Relaxed structures: amorphous Si68Al19Ge13 oxide

A learned potential made each cell by melting and quenching, and DFT then relaxed it at 0 K.

A cell of the glass, with its volume free (Al6Ge5O65Si23), relaxed in r2SCAN+rVV10:
99
Lattice="11.3836 0 0 0 11.3836 0 0 0 11.3836" pbc="T T T"
O 1.403 0.712 0.03
Si 2.011 5.848 0.105
O 2.555 7.387 0.316
O 2.879 9.998 0.317
O 7.9 5.069 0.389
O 5.679 10.856 0.515
O 9.104 7.422 0.766
O 5.332 5.423 1.181
Si 2.152 11.175 1.175
O 1.304 5.5 1.493
Si 6.878 5.237 1.606
O 7.241 9.175 1.611
O 3.091 0.838 1.991
Si 8.183 7.935 1.991
Si 6.124 10.313 2.005
O 6.907 3.815 2.375
O 7.255 6.62 2.385
O 1.332 10.34 2.355
O 0.273 7.824 2.74
O 4.897 9.624 2.763
O 6.735 0.166 2.853
O 4.272 3.078 2.856
Al 1.4 6.518 2.868
Si 3.253 1.86 3.231
O 9.106 8.378 3.225
Si 1.189 9.017 3.305
Si 5.689 3.627 3.448
O 2.591 8.007 3.43
O 1.775 2.479 3.602
O 5.535 5.151 3.979
Al 4.172 8.723 4.039
O 1.319 5.282 4.209
Al 6.847 1.082 4.281
O 10.503 3.134 4.349
O 3.828 1.113 4.528
Ge 0.804 3.552 4.527
O 6.233 2.64 4.557
O 5.279 7.592 4.734
Si 6.235 6.358 4.775
O 0.765 9.398 4.829
O 7.804 6.695 4.905
Ge 8.765 8.185 4.911
O 8.455 1.131 5.197
O 3.754 9.795 5.356
O 7.942 9.576 5.45
O 6.153 0.144 5.678
Ge 9.462 2.547 5.693
Ge 4.351 11.342 5.723
O 10.191 7.917 5.846
Al 1.84 5.607 5.94
O 8.404 3.925 6.008
Si 0.327 8.449 6.103
O 3.532 5.66 6.155
Al 7.814 11.074 6.239
O 1.235 3.871 6.269
O 1.207 7.129 6.296
O 6.2 5.522 6.351
O 10.53 2.129 6.962
Si 7.69 4.927 7.034
O 3.825 0.599 7.244
Si 4.714 5.756 7.188
O 8.518 6.249 7.355
O 0.418 9.348 7.431
Al 0.334 3.106 7.796
O 8.409 11.333 7.794
O 4.982 7.198 7.865
O 4.627 4.484 8.165
O 11.085 4.605 8.332
O 8.617 8.804 8.256
O 7.194 4.163 8.363
O 5.632 2.058 8.509
Si 8.979 7.27 8.523
Si 4.543 0.862 8.674
O 10.568 7.096 8.81
Si 5.771 3.592 8.909
Si 0.482 9.907 8.935
Si 8.862 10.29 8.921
O 1.505 11.145 8.94
O 1.106 2.324 9.128
O 5.393 10.938 9.061
Si 4.897 7.706 9.414
O 10.398 10.412 9.372
Si 11.165 5.713 9.461
O 3.54 8.559 9.576
Si 1.81 1.073 9.842
O 3.436 1.272 9.775
O 8.175 6.733 9.816
O 6.121 8.558 10.002
O 1.264 5.885 10.054
O 1.019 8.889 10.092
O 4.889 6.334 10.22
O 7.988 10.528 10.266
Ge 6.279 10.252 10.394
O 5.552 3.803 10.49
O 10.247 5.405 10.771
Si 2.474 8.726 10.781
Si 4.721 5.039 11.133
Si 8.886 6.167 11.146
O 3.165 4.723 11.287

A cell of the glass, with its volume free (Al6Ge4O63Si23), relaxed in r2SCAN+rVV10:
96
Lattice="10.9298 0 0 0 10.9298 0 0 0 10.9298" pbc="T T T"
O 1.635 1.78 0.013
O 9.041 9.489 0.049
O 4.656 2.472 0.102
O 0.821 5.284 0.129
O 4.707 7.715 0.224
O 9.303 5.109 0.673
Si 7.857 8.734 0.79
O 1.027 10.179 0.801
Si 1.337 6.6 0.936
O 6.601 9.772 1.048
Si 7.904 4.458 1.076
Al 1.684 0.725 1.355
O 8.188 2.886 1.41
O 2.87 6.482 1.387
Si 4.323 1.925 1.555
Si 4.06 7.54 1.697
O 3.422 0.528 1.77
O 5.778 1.276 1.983
O 8.457 8.334 2.249
Si 6.535 10.818 2.249
O 0.585 6.952 2.335
O 3.704 8.96 2.301
O 7.37 5.172 2.418
O 3.597 3.012 2.476
O 8.006 0.399 2.67
O 5.079 6.762 2.698
Ge 8.212 2.118 2.949
O 1.348 1.338 3.151
Al 3.916 10.408 3.314
O 10.473 10.413 3.347
O 9.811 2.129 3.599
Ge 9.348 9.077 3.585
O 5.848 10.091 3.605
Al 2.826 2.272 3.885
O 6.886 3.054 3.852
Si 10.861 0.928 3.955
Si 7.317 4.727 3.968
Si 0.622 6.983 3.955
O 4.224 1.18 4.203
Si 4.93 6.414 4.267
O 10.24 7.84 4.382
O 0.431 5.468 4.487
O 8.755 4.524 4.609
O 3.841 5.273 4.556
O 6.374 5.77 4.735
O 1.909 7.561 4.736
O 2.953 9.939 4.652
O 8.184 9.523 4.783
Al 5.631 2.035 4.896
O 4.5 7.736 5.095
Si 6.774 10.225 5.105
O 6.852 0.884 5.266
O 2.556 3.203 5.311
Si 3.073 8.517 5.346
O 0.073 0.961 5.554
Ge 10.16 4.886 5.575
Si 3.753 4.19 5.779
O 5.12 3.338 5.853
O 10.917 3.521 6.284
O 6.219 9.517 6.416
O 9.618 6.065 6.709
Si 10.814 1.998 6.804
O 3.005 8.849 6.946
O 3.649 5.078 7.151
O 9.377 1.943 7.575
Al 7.045 8.979 7.838
O 0.935 1.59 7.921
O 7.759 7.415 7.999
Si 8.734 6.15 8.065
O 7.811 4.81 8.233
O 8.24 10.035 8.535
Ge 3.505 8.582 8.558
O 5.572 3.433 8.734
Si 3.876 5.582 8.67
O 3.496 1.837 8.781
O 3.013 6.941 8.9
O 5.402 8.644 8.877
O 5.398 6.087 9.136
Si 9.325 2.224 9.183
Al 1.894 1.568 9.287
Si 6.99 3.916 9.292
O 9.836 6.1 9.28
O 10.929 9.641 9.269
O 7.802 2.548 9.555
Si 4.259 2.99 9.563
O 2.602 9.654 9.612
Si 9.434 10.232 9.589
O 10.266 3.49 9.667
O 3.4 4.388 9.659
O 9.71 0.866 9.959
Si 5.766 7.409 10.017
Si 10.326 4.978 10.352
Si 1.147 9.316 10.392
O 7.222 7.579 10.739
O 6.863 4.604 10.78
O 1.08 7.774 10.796
